Relaxed point defects in DyH3C3O6 (R3m)

Each is one defect in a periodic cell, named by the atoms that it adds and removes. Nearby atoms may have rearranged, and its site needn't be the most stable one. Unless it was free, the lattice is the bulk crystal's, which may come from another functional.

One interstitial O atom (C21Dy7H21O43, charge -1, atomic moments summing to 0.9 μB), loosely relaxed in r2SCAN:
92
Lattice="10.3407 0 0 5.1704 -8.9553 0 5.1704 -2.9851 -9.2211" pbc="T T T"
Dy 5.186 -2.985 -9.202
O 10.371 -7.473 -8.604
H 7.848 -7.424 -8.614
H 12.873 -7.402 -8.635
O 9.072 -5.222 -8.566
H 10.356 -3.111 -8.617
O 11.682 -5.234 -8.528
C 10.365 -8.731 -8.42
C 7.986 -4.609 -8.338
C 12.756 -4.587 -8.332
O 17.555 -10.135 -7.966
O 13.496 -10.119 -7.943
Dy 15.542 -8.965 -7.876
O 15.557 -6.613 -7.939
H 10.392 -9.075 -7.379
O 11.66 -11.193 -7.267
O 19.411 -11.17 -7.285
H 7.727 -4.425 -7.288
H 13.022 -4.369 -7.289
O 15.495 -4.509 -7.182
C 18.329 -10.545 -7.062
C 12.76 -10.6 -7.042
C 15.576 -5.766 -7.005
O 12.372 -7.215 -6.645
O 8.352 -7.129 -6.632
O 10.324 -3.629 -6.635
Dy 10.392 -5.965 -6.522
H 13.07 -10.503 -5.995
H 18.065 -10.362 -6.015
O 16.855 -8.217 -5.965
H 15.659 -6.122 -5.972
O 15.559 -10.467 -5.929
O 14.232 -8.231 -5.939
C 13.083 -7.724 -5.739
C 7.588 -7.578 -5.737
C 10.412 -2.765 -5.722
O 10.35 -9.615 -5.328
O 7.229 -4.116 -5.331
O 13.254 -3.797 -5.285
Dy 5.155 -2.986 -5.198
H 12.698 -7.749 -4.718
H 7.849 -7.415 -4.685
H 10.508 -3.104 -4.686
O 10.305 -7.501 -4.617
O 11.617 -5.264 -4.595
O 9.017 -5.23 -4.589
O 13.929 -5.635 -4.549
C 10.324 -8.753 -4.411
C 7.888 -4.669 -4.412
C 12.796 -4.682 -4.349
O 13.536 -10.144 -4.004
O 17.581 -10.062 -3.987
Dy 15.548 -8.909 -3.92
O 5.412 -6.677 -3.856
C 4.62 -5.674 -3.462
H 10.326 -9.082 -3.367
H 7.479 -4.672 -3.399
O 5.171 -4.433 -3.348
H 12.885 -4.3 -3.327
O 6.511 -2.226 -3.306
O 3.898 -2.147 -3.239
C 2.786 -1.566 -3.058
C 7.613 -1.626 -3.098
O 12.301 -7.307 -2.671
O 8.336 -7.186 -2.668
Dy 10.374 -5.977 -2.663
O 10.359 -3.623 -2.679
H 14.391 -5.909 -2.55
H 7.906 -1.49 -2.051
O 14.204 -8.251 -1.971
H 2.446 -1.463 -2.022
O 10.368 -1.507 -1.962
O 6.516 -8.242 -1.909
C 13.105 -7.645 -1.765
C 10.36 -2.762 -1.763
C 7.557 -7.535 -1.743
O 7.274 -4.125 -1.377
O 5.236 -0.657 -1.354
O 3.13 -4.104 -1.342
Dy 5.198 -3.035 -1.35
H 12.861 -7.406 -0.724
H 7.793 -7.242 -0.716
O 9.082 -5.217 -0.656
O 11.67 -5.24 -0.671
H 10.354 -3.095 -0.719
O 10.337 -7.492 -0.641
C 8.001 -4.575 -0.457
C 10.366 -8.748 -0.44
C 12.736 -4.585 -0.443
O 5.159 -6.596 -0.126
O 2.025 -1.216 -0.012
O 8.347 -1.197 -0.029

One interstitial H atom (C21Dy7H22O42, charge +1), loosely relaxed in r2SCAN:
92
Lattice="10.3407 0 0 5.1704 -8.9553 0 5.1704 -2.9851 -9.2211" pbc="T T T"
Dy 5.237 -3.011 -9.146
H 7.839 -7.387 -8.662
H 12.841 -7.394 -8.653
H 10.221 -3.028 -8.68
O 10.361 -7.475 -8.59
O 9.071 -5.228 -8.582
O 11.661 -5.211 -8.592
C 10.38 -8.73 -8.378
C 7.983 -4.607 -8.368
C 12.75 -4.593 -8.366
O 13.521 -10.159 -7.981
O 17.563 -10.12 -8.005
O 15.57 -6.589 -7.964
Dy 15.537 -8.937 -7.917
O 19.407 -11.164 -7.28
H 10.383 -9.054 -7.331
H 7.685 -4.462 -7.323
H 13.007 -4.407 -7.317
O 11.675 -11.188 -7.243
O 15.525 -4.481 -7.226
C 12.78 -10.585 -7.057
C 18.323 -10.531 -7.085
C 15.488 -5.74 -7.041
O 12.397 -7.112 -6.682
O 10.374 -3.616 -6.672
O 8.332 -7.162 -6.648
Dy 10.355 -5.959 -6.589
H 13.085 -10.429 -6.016
H 18.041 -10.338 -6.045
O 14.219 -8.236 -6.014
H 15.377 -6.087 -6.007
O 15.557 -10.454 -5.949
O 16.813 -8.164 -5.911
C 13.076 -7.726 -5.825
C 10.379 -2.758 -5.754
C 7.58 -7.559 -5.724
O 10.332 -9.553 -5.322
O 7.197 -4.152 -5.339
O 13.437 -4.058 -5.347
Dy 5.171 -2.955 -5.268
H 12.641 -7.855 -4.83
H 7.876 -7.386 -4.683
O 9.053 -5.194 -4.65
H 10.374 -3.095 -4.711
O 10.375 -7.449 -4.565
O 11.676 -5.228 -4.604
C 10.31 -8.711 -4.39
C 7.961 -4.571 -4.435
C 12.707 -4.496 -4.425
O 17.6 -10.126 -4.022
O 13.473 -10.008 -3.967
Dy 15.566 -9.004 -3.995
O 15.031 -6.633 -3.936
H 10.252 -9.064 -3.354
H 13.288 -6.855 -3.385
O 5.169 -4.519 -3.367
H 7.685 -4.403 -3.387
H 12.964 -4.259 -3.386
O 3.913 -2.231 -3.289
O 6.505 -2.23 -3.329
C 5.072 -5.745 -3.099
C 2.825 -1.603 -3.095
C 7.583 -1.608 -3.088
O 8.266 -7.051 -2.711
O 12.604 -6.949 -2.658
Dy 10.265 -5.874 -2.654
O 10.289 -3.579 -2.709
H 5.283 -6.063 -2.069
H 2.525 -1.436 -2.054
O 6.452 -8.173 -2.05
H 7.896 -1.542 -2.038
O 10.373 -1.464 -2.003
O 14.219 -8.227 -1.828
C 7.532 -7.546 -1.814
C 10.339 -2.716 -1.792
C 13.169 -7.62 -1.658
O 3.173 -4.171 -1.394
O 7.21 -4.169 -1.395
O 5.232 -0.641 -1.391
Dy 5.203 -2.984 -1.302
O 10.381 -7.454 -0.765
H 7.83 -7.432 -0.765
H 12.642 -7.553 -0.705
O 9.055 -5.202 -0.673
O 11.652 -5.205 -0.711
H 10.353 -3.051 -0.747
C 10.323 -8.704 -0.511
C 7.96 -4.583 -0.474
C 12.74 -4.58 -0.489
O 5.225 -6.618 -0.064
O 2.073 -1.166 -0.06
O 8.366 -1.206 -0.044

One interstitial H atom (C21Dy7H22O42, charge -1), loosely relaxed in r2SCAN:
92
Lattice="10.3407 0 0 5.1704 -8.9553 0 5.1704 -2.9851 -9.2211" pbc="T T T"
Dy 5.178 -3.017 -9.187
H 7.849 -7.443 -8.659
H 12.843 -7.438 -8.651
H 10.348 -3.14 -8.652
O 10.339 -7.497 -8.609
O 11.648 -5.252 -8.594
O 9.052 -5.243 -8.588
C 10.33 -8.745 -8.358
C 7.966 -4.625 -8.37
C 12.732 -4.631 -8.373
O 13.482 -10.156 -7.964
O 17.546 -10.174 -7.97
O 15.52 -6.633 -7.951
Dy 15.522 -8.987 -7.898
O 11.645 -11.221 -7.27
O 19.376 -11.238 -7.255
H 10.334 -9.043 -7.301
H 13.014 -4.462 -7.327
H 7.689 -4.447 -7.324
O 15.518 -4.521 -7.223
C 12.723 -10.589 -7.055
C 18.297 -10.605 -7.053
C 15.53 -5.778 -7.023
O 12.357 -7.15 -6.661
O 8.321 -7.14 -6.668
Dy 10.342 -5.975 -6.59
O 10.361 -3.645 -6.636
O 15.513 -10.469 -5.969
H 13.001 -10.414 -6.009
H 18.01 -10.426 -6.01
O 14.203 -8.219 -6
O 16.831 -8.234 -6.01
H 15.553 -6.117 -5.972
C 7.557 -7.591 -5.771
C 13.134 -7.58 -5.766
C 10.334 -2.759 -5.737
O 7.281 -4.12 -5.362
O 10.346 -9.629 -5.335
O 13.437 -4.168 -5.336
Dy 5.18 -3.066 -5.193
O 10.335 -7.497 -4.656
H 7.818 -7.425 -4.72
H 12.876 -7.4 -4.715
H 10.308 -3.072 -4.686
O 9.042 -5.261 -4.61
O 11.629 -5.25 -4.597
C 10.342 -8.751 -4.436
C 7.941 -4.644 -4.43
C 12.675 -4.545 -4.411
O 13.493 -10.056 -4.028
O 17.555 -10.049 -4.025
Dy 15.541 -8.831 -3.954
O 15.661 -6.662 -4.037
H 10.346 -9.067 -3.386
H 7.564 -4.561 -3.407
O 5.206 -4.393 -3.372
H 12.913 -4.266 -3.379
O 3.859 -2.179 -3.311
O 6.508 -2.198 -3.318
C 4.889 -5.746 -3.088
C 7.59 -1.561 -3.116
C 2.784 -1.534 -3.107
H 14.131 -5.813 -2.995
O 12.301 -7.269 -2.682
O 8.307 -7.198 -2.684
O 10.33 -3.644 -2.69
Dy 10.318 -6.008 -2.639
H 5.317 -5.982 -2.104
H 2.494 -1.366 -2.065
H 7.886 -1.416 -2.072
O 14.198 -8.218 -1.966
O 10.348 -1.516 -1.987
O 6.47 -8.228 -1.931
C 7.535 -7.561 -1.756
C 13.086 -7.641 -1.767
C 10.337 -2.769 -1.782
O 7.255 -4.166 -1.395
O 3.084 -4.118 -1.395
Dy 5.182 -3.069 -1.425
O 5.176 -0.673 -1.391
O 10.322 -7.511 -0.664
H 12.803 -7.46 -0.725
H 7.802 -7.315 -0.723
O 11.643 -5.258 -0.687
O 9.062 -5.249 -0.663
H 10.334 -3.104 -0.738
C 10.338 -8.771 -0.473
C 7.977 -4.611 -0.471
C 12.715 -4.603 -0.481
O 2.027 -1.219 -0.055
O 8.324 -1.216 -0.059
O 5.149 -6.655 -0.017

One interstitial C atom (C22Dy7H21O42, charge +2), loosely relaxed in r2SCAN:
92
Lattice="10.3407 0 0 5.1704 -8.9553 0 5.1704 -2.9851 -9.2211" pbc="T T T"
O 13.486 -4.223 -9.217
Dy 5.206 -3.038 -9.131
H 7.82 -7.38 -8.705
H 12.863 -7.435 -8.664
H 10.207 -3.029 -8.681
O 10.324 -7.495 -8.56
O 9.045 -5.237 -8.583
O 11.64 -5.247 -8.481
C 10.321 -8.757 -8.378
C 7.943 -4.638 -8.355
C 12.717 -4.587 -8.296
O 17.636 -10.214 -8.088
Dy 15.639 -9.061 -8.024
O 13.525 -10.108 -7.946
O 15.358 -6.722 -7.863
O 11.694 -11.218 -7.271
H 10.328 -9.097 -7.336
H 7.64 -4.527 -7.306
H 12.969 -4.342 -7.257
O 19.452 -11.196 -7.246
O 15.491 -4.577 -7.209
C 12.806 -10.647 -7.058
C 18.351 -10.578 -7.115
C 15.507 -5.822 -6.985
O 8.218 -7.138 -6.66
O 10.158 -3.622 -6.696
O 12.216 -7.1 -6.574
Dy 10.148 -5.898 -6.592
C 13.121 -7.74 -6.229
H 18.023 -10.36 -6.095
H 13.134 -10.609 -6.011
O 15.57 -10.484 -5.972
O 16.788 -8.312 -5.99
O 14.048 -8.374 -5.936
H 15.651 -6.143 -5.943
C 7.492 -7.636 -5.755
C 10.214 -2.768 -5.777
O 10.454 -9.532 -5.326
O 7.106 -4.199 -5.314
O 13.378 -3.907 -5.274
Dy 5.178 -2.903 -5.257
H 7.773 -7.482 -4.704
O 11.571 -5.082 -4.665
H 10.098 -3.1 -4.737
O 10.418 -7.424 -4.589
H 13.646 -6.023 -4.633
O 8.943 -5.247 -4.615
C 12.475 -4.208 -4.454
C 10.435 -8.685 -4.397
C 7.823 -4.671 -4.4
O 7.4 -10.151 -4.003
O 13.595 -10.209 -3.967
O 15.198 -7.182 -4.028
Dy 15.686 -9.255 -3.834
C 14.183 -6.394 -3.772
H 12.483 -3.751 -3.46
H 10.445 -9.035 -3.357
H 7.5 -4.592 -3.358
O 5.122 -4.424 -3.314
O 6.549 -2.272 -3.305
O 4.05 -2.178 -3.217
C 7.66 -1.717 -3.073
C 2.958 -1.566 -3.044
O 12.971 -6.93 -2.914
C 4.576 -5.446 -2.889
O 8.295 -7.176 -2.701
Dy 10.235 -5.932 -2.697
O 10.21 -3.64 -2.673
H 7.962 -1.627 -2.022
H 2.635 -1.371 -2.014
O 6.503 -8.277 -1.944
C 13.282 -7.679 -1.88
H 4.817 -5.849 -1.893
O 10.436 -1.59 -1.862
O 14.283 -8.394 -1.847
C 7.533 -7.559 -1.77
C 10.295 -2.839 -1.706
O 7.204 -4.21 -1.377
O 3.148 -4.1 -1.43
O 5.348 -0.661 -1.368
Dy 5.256 -2.948 -1.236
H 12.59 -7.607 -1.041
O 10.424 -7.473 -0.782
O 11.689 -5.257 -0.771
H 7.773 -7.278 -0.738
O 9.052 -5.264 -0.693
H 10.241 -3.212 -0.678
C 10.369 -8.719 -0.509
C 7.971 -4.636 -0.481
C 12.74 -4.572 -0.538
O 5.144 -6.629 -0.078
O 2.037 -1.194 -0.034

One interstitial C atom (C22Dy7H21O42, charge +3, atomic moments summing to 0.8 μB), loosely relaxed in r2SCAN:
92
Lattice="10.3407 0 0 5.1704 -8.9553 0 5.1704 -2.9851 -9.2211" pbc="T T T"
Dy 5.223 -3.084 -9.13
H 7.812 -7.347 -8.731
H 10.107 -3.025 -8.714
H 12.917 -7.358 -8.627
O 9.049 -5.269 -8.593
O 10.4 -7.482 -8.494
O 11.635 -5.22 -8.47
C 10.391 -8.738 -8.367
C 7.944 -4.666 -8.387
C 12.721 -4.569 -8.296
O 17.665 -10.18 -8.122
O 13.595 -10.316 -8.037
Dy 15.664 -9.063 -8.043
O 15.48 -6.696 -7.915
O 11.69 -11.24 -7.293
O 19.47 -11.179 -7.271
H 10.424 -9.15 -7.348
H 7.618 -4.565 -7.343
H 12.984 -4.319 -7.262
O 15.491 -4.557 -7.229
C 12.847 -10.734 -7.119
C 18.372 -10.55 -7.147
C 15.521 -5.807 -7.02
O 8.22 -7.172 -6.669
O 10.151 -3.621 -6.704
Dy 10.137 -5.896 -6.566
O 14.017 -8.462 -6.299
C 13.208 -7.63 -6.319
O 12.411 -6.788 -6.35
H 13.17 -10.649 -6.073
H 18.045 -10.328 -6.127
O 15.616 -10.492 -5.971
H 15.574 -6.131 -5.97
O 16.759 -8.277 -5.937
C 10.194 -2.769 -5.786
C 7.492 -7.622 -5.742
O 10.472 -9.507 -5.371
O 7.055 -4.257 -5.312
Dy 5.183 -2.886 -5.31
O 13.414 -3.948 -5.223
H 10.014 -3.093 -4.752
H 7.792 -7.448 -4.701
O 10.435 -7.404 -4.607
O 8.939 -5.239 -4.636
O 11.537 -5.002 -4.602
C 10.456 -8.667 -4.434
C 7.822 -4.666 -4.407
C 12.432 -4.11 -4.448
H 13.524 -5.726 -4.237
O 14.74 -7.306 -4.149
O 13.572 -10.151 -3.992
O 7.493 -10.099 -3.999
Dy 15.716 -9.283 -3.898
C 13.976 -6.449 -3.568
H 12.358 -3.51 -3.54
H 10.471 -9.031 -3.398
H 7.544 -4.534 -3.357
O 6.562 -2.304 -3.347
O 5.225 -4.689 -3.158
O 4.085 -2.261 -3.227
C 7.661 -1.719 -3.112
C 3.04 -1.564 -3.052
O 12.846 -6.943 -2.759
O 8.288 -7.112 -2.734
Dy 10.226 -5.89 -2.684
O 10.151 -3.613 -2.669
C 4.622 -5.596 -2.644
O 6.449 -8.18 -2.058
H 7.97 -1.656 -2.06
H 2.741 -1.345 -2.018
O 10.444 -1.553 -1.904
O 14.28 -8.315 -1.763
C 13.175 -7.801 -1.798
C 7.536 -7.56 -1.831
C 10.281 -2.8 -1.72
H 4.853 -6.035 -1.595
O 3.243 -4.223 -1.447
O 5.323 -0.651 -1.39
O 7.22 -4.179 -1.334
Dy 5.275 -2.922 -1.206
H 12.399 -7.948 -1.057
O 10.407 -7.467 -0.801
H 7.821 -7.422 -0.78
O 11.693 -5.24 -0.797
O 9.056 -5.265 -0.657
H 10.257 -3.154 -0.683
C 12.762 -4.598 -0.559
C 10.313 -8.711 -0.532
C 7.998 -4.602 -0.447
O 5.184 -6.586 -0.102
O 2.056 -1.208 -0.076
O 8.32 -1.24 -0.005

O in place of one Dy atom (C21Dy6H21O43, charge +1, atomic moments summing to 1.7 μB), loosely relaxed in r2SCAN:
91
Lattice="10.3407 0 0 5.1704 -8.9553 0 5.1704 -2.9851 -9.2211" pbc="T T T"
O 13.188 -3.597 -9.105
O 19.487 -11.732 -8.663
H 12.784 -7.441 -8.607
H 7.808 -7.334 -8.59
H 10.252 -3.095 -8.605
C 10.388 -8.671 -8.482
O 10.38 -7.396 -8.54
O 9.144 -5.224 -8.505
O 11.812 -5.19 -8.546
C 8.018 -4.622 -8.382
C 12.741 -4.474 -8.198
O 13.402 -10.139 -7.974
O 17.53 -10.077 -8.022
Dy 15.428 -8.918 -7.913
O 15.448 -6.604 -7.89
H 10.402 -9.125 -7.471
H 7.663 -4.414 -7.357
O 14.086 -2.363 -7.292
H 13.174 -4.441 -7.188
O 11.614 -11.199 -7.074
C 18.227 -10.468 -7.117
C 12.699 -10.59 -7.026
O 15.488 -4.556 -6.989
C 15.521 -5.801 -6.922
O 8.291 -7.139 -6.622
O 12.374 -7.15 -6.62
O 10.46 -3.686 -6.642
Dy 10.335 -6.022 -6.503
O 15.534 -10.501 -6.021
H 13.11 -10.421 -5.991
H 18.119 -10.262 -6.035
O 16.818 -8.259 -5.964
O 14.193 -8.243 -5.931
H 15.61 -6.235 -5.891
C 10.381 -2.792 -5.762
C 7.537 -7.595 -5.727
C 13.107 -7.615 -5.709
O 10.168 -9.669 -5.365
O 7.244 -4.179 -5.273
O 13.465 -4.113 -5.29
Dy 5.216 -3.048 -5.152
O 10.294 -7.542 -4.681
H 12.808 -7.482 -4.661
H 7.799 -7.422 -4.67
H 10.332 -3.09 -4.704
O 11.657 -5.256 -4.638
O 9.082 -5.25 -4.612
C 10.254 -8.785 -4.461
C 8.012 -4.614 -4.376
C 12.714 -4.608 -4.398
O 13.441 -10.279 -4.16
O 17.615 -10.239 -4.118
O 15.637 -6.576 -4.072
Dy 15.525 -9.032 -4.02
H 10.3 -9.107 -3.412
H 12.994 -4.469 -3.346
H 7.75 -4.438 -3.324
O 6.44 -2.243 -3.273
O 5.197 -4.501 -3.24
O 3.886 -2.294 -3.234
C 7.549 -1.638 -3.18
C 5.243 -5.759 -3.121
C 2.777 -1.682 -3.135
O 12.208 -7.136 -2.731
O 10.395 -3.73 -2.683
O 8.375 -7.074 -2.65
Dy 10.337 -5.974 -2.577
O 14.141 -8.169 -2.446
O 6.535 -8.271 -2.288
O 10.266 -1.561 -2.265
H 7.906 -1.373 -2.18
H 5.233 -6.166 -2.08
H 2.399 -1.491 -2.116
C 13.175 -7.511 -2.009
C 7.531 -7.641 -1.893
C 10.335 -2.747 -1.885
O 3.13 -4.172 -1.33
O 7.214 -4.078 -1.34
Dy 5.134 -2.973 -1.271
O 5.177 -0.629 -1.342
H 13.168 -7.248 -0.947
H 7.675 -7.57 -0.791
H 10.344 -2.936 -0.799
O 10.316 -7.466 -0.611
O 9.015 -5.2 -0.631
O 11.625 -5.206 -0.603
C 10.303 -8.721 -0.424
C 7.929 -4.573 -0.428
C 12.704 -4.562 -0.409
O 5.21 -6.46 -0.233
O 2.133 -1.278 -0.109

O in place of one Dy atom (C21Dy6H21O43, charge -1), loosely relaxed in r2SCAN:
91
Lattice="10.3407 0 0 5.1704 -8.9553 0 5.1704 -2.9851 -9.2211" pbc="T T T"
O 13.281 -3.661 -9.143
O 19.512 -11.641 -8.709
H 12.792 -7.466 -8.629
H 7.803 -7.307 -8.6
H 10.204 -3.098 -8.61
O 10.43 -7.36 -8.516
O 9.197 -5.221 -8.476
O 11.86 -5.184 -8.532
C 8.043 -4.608 -8.454
C 10.364 -8.651 -8.409
C 12.774 -4.436 -8.195
O 13.389 -10.077 -7.959
O 17.495 -10.107 -8.012
Dy 15.369 -8.905 -7.921
O 15.343 -6.606 -7.945
H 7.654 -4.373 -7.455
H 10.443 -9.044 -7.384
O 19.296 -11.28 -7.342
H 13.148 -4.329 -7.172
C 18.234 -10.469 -7.128
O 11.651 -11.168 -7.04
C 12.746 -10.562 -6.969
C 15.582 -5.817 -6.975
O 15.398 -4.578 -7.005
O 8.327 -7.174 -6.631
O 12.421 -7.109 -6.62
O 10.485 -3.659 -6.635
Dy 10.341 -6.018 -6.542
O 15.533 -10.485 -5.999
H 13.183 -10.428 -5.979
H 18.147 -10.287 -6.04
O 16.838 -8.262 -5.977
H 15.929 -6.247 -6.038
O 14.216 -8.224 -5.914
C 7.57 -7.622 -5.735
C 13.142 -7.576 -5.703
C 10.377 -2.774 -5.748
O 10.163 -9.682 -5.332
O 7.252 -4.216 -5.275
O 13.436 -4.024 -5.31
Dy 5.273 -3.066 -5.19
H 7.835 -7.463 -4.681
O 10.354 -7.544 -4.694
H 12.844 -7.431 -4.658
O 11.677 -5.233 -4.652
H 10.3 -3.08 -4.695
O 9.097 -5.267 -4.616
C 10.295 -8.786 -4.452
C 8.012 -4.655 -4.38
C 12.725 -4.565 -4.417
O 17.631 -10.237 -4.192
O 13.455 -10.215 -4.051
O 15.517 -6.568 -4.091
Dy 15.526 -8.993 -3.98
H 10.364 -9.088 -3.4
H 13.027 -4.453 -3.37
O 5.179 -4.503 -3.256
H 7.739 -4.506 -3.326
O 3.892 -2.27 -3.254
O 6.464 -2.262 -3.25
C 2.779 -1.653 -3.185
C 5.186 -5.775 -3.122
C 7.562 -1.636 -3.104
O 8.455 -7.143 -2.67
O 12.269 -7.09 -2.74
O 10.399 -3.744 -2.681
Dy 10.364 -5.98 -2.592
O 6.554 -8.217 -2.376
O 14.147 -8.186 -2.327
O 10.335 -1.568 -2.285
H 2.392 -1.443 -2.184
H 5.192 -6.162 -2.096
H 7.882 -1.418 -2.079
C 13.169 -7.516 -1.953
C 7.549 -7.628 -1.918
C 10.356 -2.748 -1.89
O 7.205 -4.097 -1.354
O 3.118 -4.181 -1.343
Dy 5.115 -2.992 -1.265
O 5.251 -0.641 -1.333
H 13.076 -7.278 -0.891
H 7.64 -7.526 -0.828
H 10.335 -2.932 -0.807
O 9.008 -5.223 -0.673
O 10.341 -7.476 -0.614
O 11.624 -5.213 -0.59
C 7.926 -4.596 -0.452
C 10.313 -8.731 -0.425
C 12.698 -4.557 -0.414
O 2.24 -1.324 -0.239
O 5.039 -6.43 -0.138

O in place of one Dy atom (C21Dy6H21O43, charge -3), loosely relaxed in r2SCAN:
91
Lattice="10.3407 0 0 5.1704 -8.9553 0 5.1704 -2.9851 -9.2211" pbc="T T T"
H 7.847 -7.41 -8.613
C 10.29 -8.696 -8.487
O 10.353 -7.397 -8.461
H 12.808 -7.413 -8.541
O 9.113 -5.243 -8.456
C 7.962 -4.636 -8.479
H 10.343 -3.112 -8.533
O 11.631 -5.231 -8.283
C 12.727 -4.609 -8.324
O 13.517 -10.092 -7.916
O 17.531 -10.128 -7.936
Dy 15.505 -8.96 -7.878
O 15.515 -6.619 -7.93
H 10.305 -9.193 -7.511
H 7.531 -4.395 -7.502
H 13.283 -4.266 -7.455
O 11.708 -11.141 -7.129
O 9.007 -11.044 -6.989
C 18.166 -10.642 -6.956
C 12.788 -10.537 -6.966
C 15.363 -5.811 -6.956
O 5.285 -4.59 -6.982
O 12.341 -7.198 -6.553
O 8.308 -7.147 -6.634
Dy 10.31 -5.994 -6.492
O 10.287 -3.628 -6.55
H 17.643 -10.716 -6.006
O 16.809 -8.206 -5.995
H 14.998 -6.221 -6.019
O 15.517 -10.46 -5.886
H 13.14 -10.369 -5.948
O 14.209 -8.205 -5.886
C 7.545 -7.583 -5.743
C 13.09 -7.649 -5.656
C 10.284 -2.753 -5.654
O 10.506 -9.547 -5.286
O 13.463 -4.162 -5.294
O 7.331 -4.033 -5.292
Dy 5.228 -2.949 -5.303
H 7.809 -7.427 -4.692
O 10.281 -7.454 -4.568
H 12.792 -7.545 -4.607
O 9.03 -5.271 -4.566
O 11.641 -5.233 -4.571
H 10.246 -3.062 -4.603
C 10.385 -8.706 -4.371
C 12.727 -4.601 -4.377
C 8.003 -4.546 -4.373
O 7.557 -9.859 -4.154
O 5.591 -6.429 -4.163
O 13.497 -10.122 -4.092
Dy 15.64 -8.879 -4.018
H 10.378 -9.043 -3.328
O 5.23 -4.408 -3.291
H 7.715 -4.365 -3.331
H 13.025 -4.438 -3.334
O 3.963 -2.222 -3.284
C 5.401 -5.669 -3.184
O 6.546 -2.184 -3.197
C 2.95 -1.453 -3.177
C 7.623 -1.51 -3.114
O 14.184 -7.841 -2.73
O 10.618 -1.697 -2.722
O 12.109 -7.203 -2.554
O 8.327 -7.132 -2.587
O 10.196 -3.828 -2.562
Dy 10.257 -6.023 -2.519
O 6.448 -8.215 -2.159
H 5.37 -6.079 -2.172
H 2.573 -1.285 -2.165
H 7.967 -1.209 -2.127
C 13.212 -7.523 -2.018
C 10.427 -2.707 -2.018
C 7.468 -7.626 -1.776
O 3.117 -4.156 -1.35
O 7.183 -4.15 -1.276
O 5.186 -0.661 -1.267
Dy 5.145 -3.001 -1.21
H 13.326 -7.536 -0.928
H 10.456 -2.606 -0.927
H 7.639 -7.522 -0.697
O 10.286 -7.499 -0.56
O 8.996 -5.244 -0.567
O 11.635 -5.23 -0.622
C 10.331 -8.748 -0.354
C 7.926 -4.597 -0.362
C 12.716 -4.596 -0.43
O 9.228 -0.652 -0.392
O 5.043 -6.362 -0.304
O 2.203 -1.359 -0.295
O 8.024 -1.398 -0.27

O in place of one Dy atom (C21Dy6H21O43, charge -2, atomic moments summing to 0.9 μB), loosely relaxed in r2SCAN:
91
Lattice="10.3407 0 0 5.1704 -8.9553 0 5.1704 -2.9851 -9.2211" pbc="T T T"
O 19.715 -11.425 -8.599
H 12.777 -7.425 -8.602
H 7.823 -7.34 -8.586
H 10.275 -3.097 -8.566
C 10.357 -8.7 -8.455
O 10.34 -7.412 -8.481
O 11.585 -5.265 -8.478
O 9.067 -5.237 -8.48
C 12.718 -4.66 -8.415
C 7.954 -4.573 -8.438
O 17.507 -10.132 -7.992
O 13.401 -10.061 -7.908
Dy 15.391 -8.897 -7.883
O 15.299 -6.626 -7.823
H 10.424 -9.161 -7.461
H 7.708 -4.152 -7.455
H 13.106 -4.452 -7.41
O 19.37 -11.191 -7.278
C 18.222 -10.518 -7.087
C 15.832 -5.72 -7.111
O 11.638 -11.054 -6.944
C 12.828 -10.668 -6.945
H 6.529 -5.862 -6.802
O 15.267 -4.667 -6.751
O 8.369 -7.22 -6.598
O 12.364 -7.181 -6.594
Dy 10.364 -5.982 -6.553
O 10.349 -3.632 -6.605
H 13.405 -10.841 -6.042
O 15.583 -10.465 -5.951
H 18.052 -10.386 -6.01
O 16.837 -8.239 -5.982
O 14.2 -8.239 -5.903
C 7.588 -7.649 -5.715
C 13.134 -7.58 -5.688
C 10.397 -2.759 -5.71
O 10.137 -9.609 -5.291
O 7.243 -4.14 -5.268
O 13.303 -3.845 -5.264
Dy 5.213 -3.014 -5.15
H 7.843 -7.505 -4.657
H 10.415 -3.066 -4.656
O 10.345 -7.492 -4.615
H 12.883 -7.368 -4.642
O 9.056 -5.249 -4.607
O 11.653 -5.22 -4.643
C 10.278 -8.739 -4.394
C 7.991 -4.602 -4.373
C 12.68 -4.512 -4.402
O 15.592 -6.51 -4.215
O 13.402 -10.169 -4.112
O 17.668 -10.127 -4.125
Dy 15.529 -8.944 -4.005
H 13.022 -4.487 -3.36
H 10.343 -9.06 -3.347
O 5.154 -4.477 -3.294
H 7.722 -4.443 -3.321
C 5.198 -5.754 -3.218
O 3.881 -2.235 -3.184
O 6.449 -2.233 -3.241
C 2.783 -1.596 -3.118
C 7.553 -1.598 -3.132
O 8.408 -7.099 -2.64
O 12.24 -7.068 -2.645
Dy 10.328 -5.986 -2.574
O 10.358 -3.762 -2.647
O 14.155 -8.134 -2.434
O 10.337 -1.573 -2.396
O 6.507 -8.178 -2.33
H 5.183 -6.174 -2.208
H 2.374 -1.419 -2.118
H 7.9 -1.396 -2.114
C 7.508 -7.593 -1.885
C 13.151 -7.596 -1.936
C 10.313 -2.719 -1.919
O 3.124 -4.216 -1.328
O 7.166 -4.171 -1.342
O 5.159 -0.626 -1.303
Dy 5.138 -2.997 -1.212
H 13.061 -7.582 -0.846
H 7.615 -7.498 -0.796
H 10.247 -2.832 -0.83
O 10.31 -7.466 -0.575
O 9.004 -5.207 -0.623
O 11.609 -5.203 -0.566
C 10.304 -8.723 -0.385
C 7.908 -4.596 -0.42
C 12.703 -4.577 -0.397
O 5.137 -6.418 -0.246
O 2.023 -1.427 -0.169
O 8.193 -1.339 -0.192
